Relaxed surfaces of CaPdIn2 (Cmcm)

Miller indices refer to the conventional cell with roughly a = 4.4 Å, b = 10.4 Å, c = 7.8 Å. A slab's termination, or an adsorbate's site, needn't be the most stable one. Unless it was free, the lattice is the bulk crystal's, which may come from another functional.

A (111) slab (4 Ca, 8 In and 4 Pd atoms), relaxed in r2SCAN:
16
Lattice="5.6747 0 0 1.7615 8.8151 0 0 0 21.6218" pbc="T T F"
In 1.392 2.713 7.686
Ca 4.131 0.778 7.929
In 4.07 6.673 8.272
Pd 1.197 0.281 8.863
Pd 2.634 4.575 9.199
In 6.964 6.924 9.637
Ca 5.362 4.074 10.173
In 2.52 2.15 10.55
In 5.307 0.918 11.072
Ca 4.226 7.808 11.449
In 2.624 4.959 11.985
Pd 6.954 7.308 12.423
Pd 0.955 2.787 12.759
In 5.518 5.209 13.35
Ca 3.695 2.29 13.693
In 0.76 0.355 13.936

A (111) slab with H added as an adsorbate (4 Ca, 1 H, 8 In and 4 Pd atoms), relaxed in r2SCAN with the first 8 atoms held:
17
Lattice="5.6747 0 0 1.7615 8.8151 0 0 0 21.6218" pbc="T T F"
In 1.392 2.713 6.436
Ca 4.131 0.778 6.679
In 4.07 6.673 7.022
Pd 1.197 0.281 7.613
Pd 2.634 4.575 7.949
In 6.964 6.924 8.387
Ca 5.362 4.074 8.923
In 2.52 2.15 9.3
In 5.331 0.878 9.816
Ca 4.2 7.814 10.346
In 2.63 4.91 10.769
Pd 6.942 7.242 11.153
Pd 0.902 2.771 11.457
In 5.481 5.134 12.148
H 2.518 0.021 12.432
Ca 3.629 2.047 12.457
In 0.614 0.327 12.802

A (111) slab with H added as an adsorbate (4 Ca, 1 H, 8 In and 4 Pd atoms), relaxed in r2SCAN with the first 8 atoms held:
17
Lattice="5.6747 0 0 1.7615 8.8151 0 0 0 21.6218" pbc="T T F"
In 1.392 2.713 6.436
Ca 4.131 0.778 6.679
In 4.07 6.673 7.022
Pd 1.197 0.281 7.613
Pd 2.634 4.575 7.949
In 6.964 6.924 8.387
Ca 5.362 4.074 8.923
In 2.52 2.15 9.3
In 5.345 0.869 9.797
Ca 4.19 7.762 10.165
In 2.577 4.994 10.773
Pd 6.787 7.317 11.365
Pd 0.965 2.673 11.515
In 5.444 5.043 12.063
H 5.561 8.295 12.091
Ca 3.721 2.049 12.395
In 0.865 0.234 12.747

A (111) slab with H added as an adsorbate (4 Ca, 1 H, 8 In and 4 Pd atoms), relaxed in r2SCAN with the first 8 atoms held:
17
Lattice="5.6747 0 0 1.7615 8.8151 0 0 0 21.6218" pbc="T T F"
In 1.392 2.713 6.436
Ca 4.131 0.778 6.679
In 4.07 6.673 7.022
Pd 1.197 0.281 7.613
Pd 2.634 4.575 7.949
In 6.964 6.924 8.387
Ca 5.362 4.074 8.923
In 2.52 2.15 9.3
In 5.315 0.885 9.841
Ca 4.204 7.781 10.192
In 2.581 4.976 10.707
Pd 6.867 7.317 11.3
Pd 0.965 2.777 11.529
In 5.413 5.11 12.059
Ca 3.702 2.282 12.429
H 5.508 7.109 12.356
In 0.818 0.342 12.691

A (111) slab with CO added as an adsorbate (1 C, 4 Ca, 8 In, 1 O and 4 Pd atoms), relaxed in r2SCAN with the first 8 atoms held:
18
Lattice="5.6747 0 0 1.7615 8.8151 0 0 0 21.6218" pbc="T T F"
In 1.392 2.713 6.436
Ca 4.131 0.778 6.679
In 4.07 6.673 7.022
Pd 1.197 0.281 7.613
Pd 2.634 4.575 7.949
In 6.964 6.924 8.387
Ca 5.362 4.074 8.923
In 2.52 2.15 9.3
In 5.347 0.901 9.871
Ca 4.145 7.846 10.221
In 2.553 4.87 10.667
Pd 6.885 7.29 11.179
Pd 1.073 2.725 11.634
In 5.378 5.21 12.131
Ca 4.096 1.99 12.558
C 1.482 1.994 13.342
In 2.818 6.602 13.25
O 2.292 1.663 14.147

A (111) slab with CO added as an adsorbate (1 C, 4 Ca, 8 In, 1 O and 4 Pd atoms), relaxed in r2SCAN with the first 8 atoms held:
18
Lattice="5.6747 0 0 1.7615 8.8151 0 0 0 21.6218" pbc="T T F"
In 1.392 2.713 6.436
Ca 4.131 0.778 6.679
In 4.07 6.673 7.022
Pd 1.197 0.281 7.613
Pd 2.634 4.575 7.949
In 6.964 6.924 8.387
Ca 5.362 4.074 8.923
In 2.52 2.15 9.3
In 5.302 0.905 9.809
Ca 4.157 7.774 10.208
In 2.578 4.95 10.747
Pd 6.807 7.29 11.275
Pd 0.959 2.714 11.492
In 5.48 5.077 12.13
C 5.425 8.379 12.335
Ca 3.72 2.358 12.551
In 0.909 0.285 12.715
O 3.916 0.178 13.369

A (111) slab with CO added as an adsorbate (1 C, 4 Ca, 8 In, 1 O and 4 Pd atoms), relaxed in r2SCAN with the first 8 atoms held:
18
Lattice="5.6747 0 0 1.7615 8.8151 0 0 0 21.6218" pbc="T T F"
In 1.392 2.713 6.436
Ca 4.131 0.778 6.679
In 4.07 6.673 7.022
Pd 1.197 0.281 7.613
Pd 2.634 4.575 7.949
In 6.964 6.924 8.387
Ca 5.362 4.074 8.923
In 2.52 2.15 9.3
In 5.389 0.959 9.883
Ca 4.198 7.792 10.093
In 2.561 4.921 10.719
Pd 6.865 7.285 11.143
Pd 1.03 2.736 11.767
In 5.34 5.231 11.976
Ca 3.84 1.997 12.448
In 2.707 8.721 12.79
C 1.372 2.94 13.645
O 1.501 3.194 14.77
